Relaxed structures from a DFT study of interstitial H near the interface of pseudomorphic Si0.75Ge0.25 on Si(001)

They can include metastable forms and reference structures, such as a clean host or a free molecule. Learned potentials proposed many of the starting structures, and made any amorphous part.

A periodic cell (Ge30HSi210, charge +1), relaxed in r2SCAN:
241
Lattice="12.174 0 0 0 12.174 0 0 0 32.9198" pbc="T T T"
Si 7.915 0.596 0.691
Si 11.564 1.851 0.696
Si 3.038 3.029 0.714
Si 6.68 4.284 0.693
Ge 10.344 5.473 0.717
Si 1.829 6.682 0.712
Si 5.47 7.923 0.709
Ge 9.121 9.132 0.717
Ge 0.628 10.307 0.694
Si 4.269 11.562 0.718
Ge 0.013 0.023 2.089
Si 3.659 1.213 2.082
Ge 7.31 2.441 2.084
Si 10.968 3.631 2.106
Si 2.407 4.848 2.063
Si 6.105 6.106 2.057
Si 9.751 7.307 2.12
Si 1.23 8.479 2.109
Si 4.857 9.736 2.089
Si 8.474 10.976 2.089
Ge 4.248 5.496 3.438
Si 7.91 6.71 3.437
Si 1.863 0.61 3.467
Si 5.469 1.797 3.461
Si 9.162 3.029 3.476
Si 0.602 4.275 3.459
Si 11.58 7.895 3.475
Si 3.039 9.135 3.465
Si 6.671 10.353 3.46
Ge 10.307 11.568 3.496
Si 6.088 0.003 4.837
Si 3.612 7.319 4.838
Si 7.295 8.517 4.788
Si 10.973 9.71 4.827
Si 2.465 10.974 4.823
Si 9.72 1.244 4.891
Ge 1.208 2.435 4.865
Ge 4.868 3.627 4.872
Ge 8.531 4.878 4.85
Si 0.003 6.078 4.853
Si 7.887 0.642 6.219
Si 10.38 5.467 6.246
Si 1.821 6.685 6.219
Ge 5.479 7.886 6.199
Ge 9.134 9.082 6.198
Ge 0.618 10.369 6.219
Si 4.26 11.616 6.197
Si 11.534 1.827 6.265
Si 3.028 3.052 6.276
Si 6.705 4.255 6.256
Si 12.172 0.03 7.636
Si 3.652 1.228 7.61
Si 7.301 2.442 7.613
Si 10.956 3.654 7.631
Si 2.428 4.881 7.615
Si 6.08 6.057 7.616
Si 9.721 7.251 7.612
Si 1.208 8.501 7.577
Ge 4.881 9.787 7.592
Ge 8.537 10.977 7.607
Si 1.832 0.634 8.981
Si 5.471 1.86 8.968
Si 9.123 3.036 8.987
Si 0.611 4.272 8.99
Si 4.261 5.452 8.976
Si 7.902 6.652 8.967
Ge 11.553 7.918 8.993
Ge 3.005 9.148 8.99
Si 6.709 10.357 8.992
Si 10.373 11.579 9.014
Si 1.252 2.46 10.345
Si 8.484 4.848 10.347
Ge 6.109 0.031 10.358
Si 9.726 1.218 10.354
Si 4.867 3.655 10.366
Si 0.023 6.08 10.373
Ge 3.659 7.274 10.396
Ge 7.312 8.505 10.367
Si 10.948 9.764 10.398
Si 2.377 10.99 10.362
Ge 11.586 1.81 11.725
Si 3.045 3.07 11.738
Si 6.684 4.262 11.743
Ge 10.319 5.513 11.724
Ge 4.219 11.581 11.75
Si 7.937 0.64 11.764
Si 1.809 6.676 11.777
Si 5.496 7.876 11.783
Si 9.134 9.162 11.766
Si 0.603 10.349 11.752
Si 3.623 1.26 13.117
Si 7.318 2.459 13.114
Si 2.447 4.873 13.138
Si 6.094 6.067 13.148
Si 9.694 7.338 13.13
Si 1.237 8.53 13.103
Si 8.503 10.979 13.12
Si 0.004 12.146 13.136
Ge 10.953 3.664 13.165
Ge 4.878 9.714 13.171
Si 1.827 0.615 14.47
Ge 5.476 1.834 14.515
Si 9.088 3.083 14.523
Si 0.645 4.269 14.507
Si 4.264 5.478 14.517
Si 7.905 6.704 14.518
Ge 11.561 7.947 14.49
Si 3.013 9.098 14.533
Si 6.726 10.36 14.542
Si 10.322 11.593 14.467
Si 10.875 9.785 15.848
Si 2.478 10.986 15.832
Ge 9.704 1.233 15.897
Ge 1.229 2.431 15.906
Si 4.875 3.681 15.913
Si 8.507 4.891 15.899
Ge 0.004 6.075 15.922
Si 3.67 7.298 15.901
Si 7.314 8.524 15.894
Si 6.083 12.155 15.912
Si 0.502 10.668 17.038
Si 7.875 0.599 17.297
Si 11.541 1.866 17.293
Si 3.087 3.025 17.288
Si 6.698 4.27 17.274
Si 10.318 5.466 17.287
Si 1.893 6.609 17.281
Si 5.494 7.906 17.263
Si 9.121 9.138 17.282
Si 4.258 11.552 17.274
H 0.888 9.38 17.886
Si 3.672 1.201 18.644
Si 7.297 2.439 18.643
Si 6.094 6.087 18.641
Si 9.734 7.301 18.633
Si 4.879 9.723 18.627
Si 8.505 10.953 18.648
Si 12.148 0.067 18.68
Si 10.939 3.667 18.665
Si 2.464 4.812 18.677
Si 1.328 8.215 18.877
Si 1.845 0.606 20.009
Si 5.486 1.818 20.015
Si 9.12 3.033 20.016
Si 0.609 4.244 20.017
Si 4.283 5.465 20.02
Si 7.914 6.694 20.009
Si 6.689 10.338 20.013
Si 10.33 11.55 20.011
Si 11.521 7.864 20.065
Si 3.111 9.128 20.067
Si 9.736 1.207 21.377
Si 1.219 2.421 21.38
Si 4.877 3.639 21.382
Si 8.52 4.862 21.373
Si 0.002 6.045 21.41
Si 3.677 7.272 21.407
Si 7.305 8.514 21.375
Si 10.961 9.738 21.383
Si 2.432 10.957 21.387
Si 6.09 12.166 21.374
Si 7.914 0.595 22.738
Si 11.564 1.812 22.737
Si 3.046 3.037 22.737
Si 6.701 4.25 22.741
Si 9.13 9.121 22.738
Si 0.611 10.339 22.745
Si 4.267 11.562 22.738
Si 10.337 5.454 22.753
Si 1.831 6.685 22.751
Si 5.497 7.901 22.756
Si 3.653 1.212 24.099
Si 7.309 2.422 24.099
Si 10.956 3.632 24.107
Si 2.438 4.856 24.105
Si 6.096 6.071 24.109
Si 9.741 7.294 24.099
Si 1.219 8.513 24.105
Si 4.872 9.733 24.099
Si 8.524 10.947 24.102
Si -0.001 12.166 24.103
Si 1.827 0.603 25.459
Si 5.481 1.817 25.457
Si 9.13 3.027 25.465
Si 0.609 4.252 25.462
Si 4.264 5.468 25.462
Si 7.92 6.684 25.465
Si 11.565 7.904 25.461
Si 3.047 9.125 25.459
Si 6.697 10.339 25.46
Si 10.349 11.556 25.463
Si 9.74 1.207 26.827
Si 1.219 2.428 26.822
Si 4.872 3.642 26.819
Si 8.524 4.856 26.822
Si 0 6.078 26.821
Si 3.653 7.297 26.816
Si 7.307 8.513 26.819
Si 10.958 9.731 26.821
Si 2.437 10.952 26.818
Si 6.087 12.166 26.819
Si 7.91 0.6 28.181
Si 11.568 1.822 28.183
Si 3.047 3.038 28.179
Si 6.695 4.25 28.18
Si 10.347 5.466 28.18
Si 1.828 6.691 28.176
Si 5.48 7.903 28.173
Si 9.131 9.125 28.18
Si 0.612 10.342 28.177
Si 4.26 11.56 28.18
Si 3.654 1.214 29.542
Si 7.3 2.425 29.542
Si 10.958 3.646 29.547
Si 2.438 4.867 29.535
Si 6.08 6.077 29.535
Si 9.735 7.294 29.534
Si 1.222 8.518 29.537
Si 4.873 9.729 29.53
Si 8.521 10.952 29.541
Si 0.006 12.168 29.537
Si 1.829 0.604 30.901
Si 5.475 1.822 30.908
Si 9.126 3.034 30.9
Si 0.617 4.26 30.898
Si 4.257 5.475 30.904
Si 7.903 6.691 30.89
Si 11.564 7.903 30.884
Si 3.054 9.121 30.895
Si 6.691 10.344 30.895
Si 10.352 11.568 30.893
Si 8.496 4.862 32.244
Si 7.276 8.511 32.248
Si 10.954 9.731 32.227
Si 2.473 10.956 32.246
Si 9.743 1.214 32.265
Si 1.221 2.433 32.26
Si 4.857 3.649 32.269
Si 0.019 6.093 32.251
Si 3.65 7.3 32.271
Si 6.087 12.166 32.264

A periodic cell (Ge30HSi210, charge +1), relaxed in r2SCAN:
241
Lattice="12.174 0 0 0 12.174 0 0 0 32.9198" pbc="T T T"
Si 7.918 0.591 0.7
Si 11.567 1.846 0.705
Si 3.041 3.024 0.723
Si 6.683 4.279 0.702
Ge 10.346 5.467 0.727
Si 1.832 6.677 0.722
Si 5.472 7.918 0.719
Ge 9.124 9.127 0.725
Ge 0.631 10.301 0.703
Si 4.272 11.557 0.727
Ge 0.016 0.017 2.097
Si 3.662 1.207 2.091
Ge 7.313 2.435 2.093
Si 10.972 3.625 2.115
Si 2.411 4.842 2.072
Si 6.109 6.1 2.066
Si 9.754 7.301 2.129
Si 1.233 8.472 2.119
Si 4.86 9.73 2.098
Si 8.476 10.969 2.097
Ge 4.253 5.487 3.447
Si 7.915 6.7 3.446
Si 1.867 0.599 3.475
Si 5.473 1.788 3.469
Si 9.166 3.019 3.484
Si 0.607 4.264 3.467
Si 11.584 7.885 3.485
Si 3.043 9.126 3.475
Si 6.674 10.344 3.47
Ge 10.31 11.557 3.503
Si 3.616 7.308 4.848
Si 7.299 8.507 4.798
Si 10.976 9.7 4.835
Si 2.469 10.963 4.832
Si 6.092 12.167 4.847
Si 9.723 1.231 4.897
Ge 1.214 2.423 4.874
Ge 4.874 3.616 4.882
Ge 8.537 4.868 4.859
Si 0.009 6.066 4.861
Si 7.892 0.629 6.229
Si 1.826 6.67 6.23
Ge 5.485 7.872 6.209
Ge 9.139 9.07 6.208
Ge 0.623 10.355 6.227
Si 4.265 11.603 6.206
Si 11.538 1.81 6.27
Si 3.035 3.036 6.285
Si 6.712 4.239 6.266
Si 10.388 5.451 6.253
Si 0.002 0.014 7.644
Si 3.661 1.213 7.623
Si 7.308 2.428 7.626
Si 10.959 3.632 7.635
Si 2.433 4.862 7.624
Si 6.088 6.04 7.625
Si 9.731 7.237 7.617
Si 1.212 8.486 7.585
Ge 4.889 9.773 7.601
Ge 8.543 10.965 7.618
Si 1.836 0.618 8.988
Si 5.48 1.842 8.983
Si 9.131 3.017 9.001
Si 0.615 4.24 8.992
Si 4.269 5.427 8.985
Si 7.917 6.63 8.97
Ge 11.559 7.903 9.004
Ge 3.012 9.129 8.995
Si 6.715 10.343 9.003
Si 10.379 11.563 9.026
Ge 6.125 0.017 10.379
Si 9.734 1.198 10.372
Si 1.255 2.435 10.361
Si 4.873 3.633 10.384
Si 8.494 4.83 10.357
Si 0.017 6.046 10.366
Ge 3.667 7.253 10.397
Ge 7.338 8.487 10.362
Si 10.954 9.749 10.413
Si 2.382 10.971 10.365
Ge 11.592 1.787 11.747
Ge 10.325 5.495 11.74
Si 7.954 0.618 11.793
Si 3.05 3.037 11.756
Si 6.696 4.241 11.753
Si 1.811 6.62 11.756
Si 5.526 7.838 11.766
Si 9.143 9.149 11.785
Si 0.615 10.339 11.763
Ge 4.216 11.575 11.752
Si 7.331 2.444 13.132
Si 9.703 7.327 13.146
Si 1.192 8.465 13.065
Ge 4.946 9.708 13.131
Si 3.631 1.234 13.153
Ge 10.957 3.647 13.182
Si 2.45 4.841 13.152
Si 6.111 6.045 13.159
Si 8.531 10.962 13.159
Si 12.173 12.121 13.168
Si 3.129 8.784 14.325
Si 1.804 0.641 14.498
Ge 5.49 1.819 14.533
Si 9.096 3.068 14.547
Si 0.64 4.268 14.525
Si 4.285 5.423 14.519
Si 7.914 6.69 14.535
Ge 11.553 7.937 14.53
Si 10.346 11.558 14.53
Si 6.744 10.343 14.571
H 2.651 9.948 15.29
Ge 9.716 1.222 15.924
Ge 1.216 2.453 15.949
Si 4.886 3.652 15.939
Si 8.516 4.881 15.92
Ge 0.012 6.068 15.943
Si 3.69 7.205 15.942
Si 7.326 8.509 15.914
Si 10.941 9.776 15.928
Si 6.096 12.15 15.928
Si 2.332 11.251 16.14
Si 7.883 0.595 17.322
Si 11.545 1.836 17.335
Si 3.079 3.063 17.319
Si 6.703 4.272 17.294
Si 10.322 5.466 17.311
Si 1.851 6.7 17.32
Si 5.499 7.918 17.28
Si 9.134 9.128 17.295
Si 4.303 11.595 17.345
Si 0.542 10.372 17.358
Si 12.144 0.031 18.714
Si 3.664 1.248 18.697
Si 7.3 2.442 18.663
Si 10.945 3.66 18.683
Si 2.446 4.876 18.684
Si 6.091 6.094 18.661
Si 9.741 7.305 18.66
Si 1.231 8.531 18.669
Si 4.864 9.724 18.665
Si 8.514 10.947 18.668
Si 1.827 0.619 20.041
Si 5.492 1.841 20.05
Si 9.121 3.042 20.035
Si 0.608 4.266 20.03
Si 4.272 5.487 20.035
Si 7.915 6.702 20.025
Si 11.568 7.913 20.02
Si 3.045 9.137 20.038
Si 6.691 10.341 20.028
Si 10.322 11.566 20.051
Si 9.726 1.223 21.403
Si 1.216 2.445 21.397
Si 4.873 3.665 21.402
Si 8.518 4.874 21.389
Si 0.003 6.092 21.389
Si 3.654 7.308 21.395
Si 7.302 8.52 21.392
Si 10.956 9.735 21.39
Si 2.437 10.964 21.396
Si 6.089 12.172 21.391
Si 10.348 5.48 22.746
Si 0.607 10.349 22.75
Si 7.907 0.606 22.76
Si 11.562 1.828 22.752
Si 3.044 3.051 22.754
Si 6.699 4.267 22.759
Si 1.826 6.699 22.752
Si 5.479 7.915 22.755
Si 9.13 9.128 22.751
Si 4.263 11.57 22.753
Si 12.173 0.002 24.11
Si 3.652 1.222 24.111
Si 7.302 2.435 24.114
Si 10.955 3.655 24.11
Si 2.433 4.874 24.113
Si 6.087 6.09 24.116
Si 9.739 7.302 24.11
Si 1.217 8.524 24.111
Si 4.871 9.742 24.111
Si 8.524 10.954 24.114
Si 1.825 0.611 25.468
Si 5.477 1.826 25.472
Si 9.131 3.041 25.47
Si 0.607 4.263 25.47
Si 4.261 5.479 25.471
Si 7.916 6.694 25.472
Si 11.565 7.912 25.469
Si 3.044 9.133 25.468
Si 6.697 10.345 25.472
Si 10.349 11.565 25.473
Si 9.74 1.217 26.833
Si 1.217 2.437 26.829
Si 4.868 3.651 26.829
Si 8.52 4.864 26.831
Si 12.172 6.087 26.831
Si 3.652 7.305 26.826
Si 7.307 8.519 26.83
Si 10.958 9.738 26.83
Si 2.436 10.959 26.827
Si 6.086 12.172 26.829
Si 7.911 0.606 28.188
Si 11.568 1.827 28.191
Si 3.045 3.043 28.189
Si 6.693 4.255 28.19
Si 10.346 5.471 28.188
Si 1.828 6.696 28.187
Si 5.48 7.907 28.183
Si 9.132 9.13 28.19
Si 0.612 10.346 28.186
Si 4.26 11.564 28.189
Si 2.437 4.87 29.546
Si 6.08 6.08 29.546
Si 9.735 7.297 29.544
Si 1.222 8.521 29.547
Si 4.874 9.732 29.54
Si 8.523 10.956 29.549
Si 0.006 12.172 29.545
Si 3.653 1.217 29.55
Si 7.3 2.428 29.551
Si 10.958 3.65 29.555
Si 1.83 0.604 30.909
Si 5.476 1.821 30.917
Si 9.126 3.034 30.908
Si 0.617 4.26 30.908
Si 4.258 5.475 30.914
Si 7.904 6.691 30.9
Si 11.566 7.903 30.894
Si 3.055 9.12 30.905
Si 6.693 10.344 30.904
Si 10.354 11.568 30.902
Si 10.955 9.729 32.236
Si 9.745 1.212 32.273
Si 1.222 2.431 32.269
Si 4.859 3.648 32.278
Si 8.498 4.861 32.253
Si 0.021 6.091 32.261
Si 3.652 7.298 32.281
Si 7.278 8.509 32.256
Si 2.475 10.954 32.255
Si 6.088 12.165 32.273

A periodic cell (Ge30HSi210, charge +1), relaxed in r2SCAN:
241
Lattice="12.174 0 0 0 12.174 0 0 0 32.9198" pbc="T T T"
Si 7.915 0.6 0.693
Si 11.564 1.855 0.698
Si 3.039 3.033 0.716
Si 6.681 4.288 0.695
Ge 10.345 5.477 0.72
Si 1.83 6.686 0.714
Si 5.471 7.927 0.711
Ge 9.123 9.137 0.719
Ge 0.63 10.311 0.696
Si 4.27 11.566 0.719
Ge 0.012 0.026 2.091
Si 3.658 1.216 2.084
Ge 7.309 2.444 2.086
Si 10.968 3.634 2.108
Si 2.407 4.851 2.065
Si 6.105 6.109 2.059
Si 9.75 7.31 2.122
Si 1.23 8.482 2.111
Si 4.857 9.739 2.09
Si 8.473 10.98 2.091
Ge 4.248 5.497 3.44
Si 7.91 6.711 3.439
Si 1.862 0.611 3.469
Si 5.468 1.798 3.462
Si 9.161 3.031 3.478
Si 0.602 4.276 3.461
Si 11.58 7.896 3.477
Si 3.039 9.136 3.467
Si 6.67 10.354 3.462
Ge 10.306 11.569 3.498
Si 6.086 0.003 4.839
Si 3.61 7.319 4.84
Si 7.293 8.517 4.791
Si 10.971 9.711 4.829
Si 2.463 10.974 4.824
Si 9.718 1.244 4.892
Ge 1.206 2.435 4.867
Ge 4.866 3.627 4.875
Ge 8.529 4.879 4.852
Si 0.002 6.078 4.856
Si 7.885 0.64 6.22
Si 10.379 5.465 6.248
Si 1.82 6.683 6.222
Ge 5.477 7.884 6.202
Ge 9.132 9.08 6.2
Ge 0.617 10.368 6.221
Si 4.258 11.615 6.198
Si 11.532 1.826 6.267
Si 3.026 3.05 6.279
Si 6.704 4.253 6.259
Si 12.169 0.027 7.637
Si 3.65 1.225 7.613
Si 7.299 2.439 7.615
Si 10.953 3.651 7.633
Si 2.425 4.878 7.619
Si 6.075 6.053 7.619
Si 9.718 7.249 7.614
Si 1.204 8.499 7.579
Ge 4.877 9.784 7.593
Ge 8.533 10.975 7.607
Si 1.828 0.63 8.983
Si 5.469 1.855 8.971
Si 9.121 3.03 8.989
Si 0.608 4.266 8.994
Si 4.257 5.445 8.982
Si 7.899 6.648 8.967
Ge 11.55 7.915 8.995
Ge 3.002 9.144 8.992
Si 6.704 10.354 8.992
Si 10.369 11.573 9.014
Si 8.479 4.842 10.345
Ge 6.107 0.027 10.361
Si 9.724 1.21 10.357
Si 1.247 2.453 10.351
Si 4.861 3.645 10.373
Si 0.019 6.075 10.375
Ge 3.653 7.268 10.397
Ge 7.307 8.502 10.364
Si 10.945 9.76 10.4
Si 2.372 10.985 10.364
Ge 11.583 1.793 11.73
Si 3.039 3.053 11.749
Si 6.681 4.255 11.744
Ge 10.313 5.505 11.721
Ge 4.214 11.58 11.748
Si 7.937 0.63 11.769
Si 1.804 6.67 11.78
Si 5.492 7.872 11.781
Si 9.127 9.159 11.764
Si 0.599 10.343 11.756
Si 3.606 1.239 13.136
Si 7.314 2.451 13.116
Si 2.441 4.863 13.138
Si 6.089 6.062 13.145
Si 9.684 7.333 13.122
Si 1.23 8.523 13.107
Si 8.508 10.972 13.129
Si 0.003 12.134 13.149
Ge 10.943 3.652 13.157
Ge 4.873 9.713 13.163
Si 1.821 0.575 14.506
Ge 5.468 1.83 14.514
Si 9.086 3.069 14.525
Si 0.637 4.24 14.497
Si 4.26 5.473 14.514
Si 7.898 6.699 14.515
Ge 11.542 7.943 14.484
Si 3.012 9.105 14.528
Si 6.718 10.359 14.535
Si 10.327 11.569 14.484
Ge 9.711 1.22 15.9
Ge 1.224 2.415 15.91
Si 4.867 3.679 15.911
Si 8.501 4.883 15.893
Ge 12.159 6.053 15.889
Si 3.658 7.301 15.882
Si 7.3 8.523 15.885
Si 10.897 9.773 15.872
Si 2.433 10.936 15.881
Si 6.079 12.153 15.91
Si 1.864 6.639 17.247
Si 0.554 10.401 17.202
Si 7.874 0.597 17.294
Si 11.552 1.825 17.304
Si 3.072 3.052 17.289
Si 6.692 4.268 17.268
Si 10.311 5.453 17.282
Si 5.48 7.903 17.255
Si 9.11 9.13 17.265
Si 4.242 11.568 17.262
Si 0.914 8.424 18.403
Si 3.668 1.22 18.641
Si 7.297 2.441 18.639
Si 6.079 6.086 18.633
Si 9.686 7.287 18.621
Si 4.937 9.76 18.605
Si 8.529 10.957 18.64
Si 12.171 -0.001 18.657
Si 10.94 3.647 18.654
Si 2.435 4.854 18.667
H 2.04 8.949 19.392
Si 1.839 0.617 19.996
Si 5.484 1.83 20.011
Si 9.119 3.039 20.011
Si 0.598 4.252 20.007
Si 4.269 5.472 20.004
Si 7.887 6.69 20.011
Si 11.483 7.882 20.017
Si 6.727 10.357 20.023
Si 10.346 11.568 20.009
Si 3.351 9.237 20.236
Si 6.102 0.012 21.376
Si 9.74 1.219 21.373
Si 1.219 2.433 21.372
Si 4.875 3.652 21.377
Si 8.52 4.869 21.37
Si 0.004 6.077 21.368
Si 3.691 7.259 21.428
Si 7.315 8.521 21.378
Si 10.96 9.748 21.366
Si 2.457 11.03 21.44
Si 7.924 0.61 22.741
Si 11.568 1.826 22.731
Si 3.045 3.049 22.732
Si 6.702 4.261 22.738
Si 10.348 5.478 22.732
Si 1.817 6.704 22.744
Si 9.142 9.13 22.74
Si 0.612 10.342 22.74
Si 5.514 7.914 22.77
Si 4.3 11.6 22.777
Si 0.002 0.003 24.095
Si 3.661 1.245 24.12
Si 7.312 2.436 24.1
Si 10.961 3.653 24.094
Si 2.435 4.872 24.096
Si 6.104 6.077 24.116
Si 9.747 7.302 24.098
Si 1.222 8.527 24.108
Si 4.88 9.746 24.113
Si 8.529 10.957 24.101
Si 1.828 0.614 25.459
Si 5.491 1.838 25.47
Si 9.137 3.044 25.458
Si 0.61 4.265 25.457
Si 4.263 5.481 25.459
Si 7.928 6.694 25.468
Si 11.567 7.914 25.463
Si 3.049 9.137 25.464
Si 6.707 10.35 25.468
Si 10.353 11.567 25.461
Si 6.091 0.004 26.823
Si 9.744 1.221 26.822
Si 1.22 2.44 26.82
Si 4.874 3.66 26.825
Si 8.529 4.865 26.825
Si 0.003 6.088 26.822
Si 3.656 7.307 26.817
Si 7.313 8.521 26.823
Si 10.961 9.742 26.822
Si 2.438 10.964 26.82
Si 7.916 0.612 28.181
Si 11.57 1.832 28.182
Si 3.048 3.047 28.179
Si 6.699 4.263 28.184
Si 10.352 5.476 28.183
Si 1.831 6.7 28.178
Si 5.483 7.912 28.175
Si 9.136 9.134 28.183
Si 0.614 10.351 28.178
Si 4.263 11.57 28.181
Si 0.007 0.004 29.537
Si 3.655 1.223 29.543
Si 7.302 2.434 29.543
Si 10.96 3.654 29.549
Si 2.439 4.875 29.537
Si 6.083 6.088 29.54
Si 9.738 7.302 29.537
Si 1.224 8.527 29.538
Si 4.875 9.737 29.531
Si 8.524 10.962 29.542
Si 1.83 0.611 30.901
Si 5.477 1.829 30.909
Si 9.127 3.042 30.901
Si 0.619 4.266 30.901
Si 4.258 5.481 30.906
Si 7.906 6.699 30.893
Si 11.567 7.91 30.887
Si 3.056 9.127 30.896
Si 6.694 10.351 30.896
Si 10.354 11.575 30.894
Si 8.497 4.868 32.246
Si 7.278 8.518 32.25
Si 10.955 9.737 32.229
Si 2.474 10.961 32.247
Si 9.744 1.22 32.266
Si 1.221 2.438 32.262
Si 4.858 3.655 32.27
Si 0.02 6.099 32.253
Si 3.651 7.306 32.273
Si 6.087 12.172 32.265
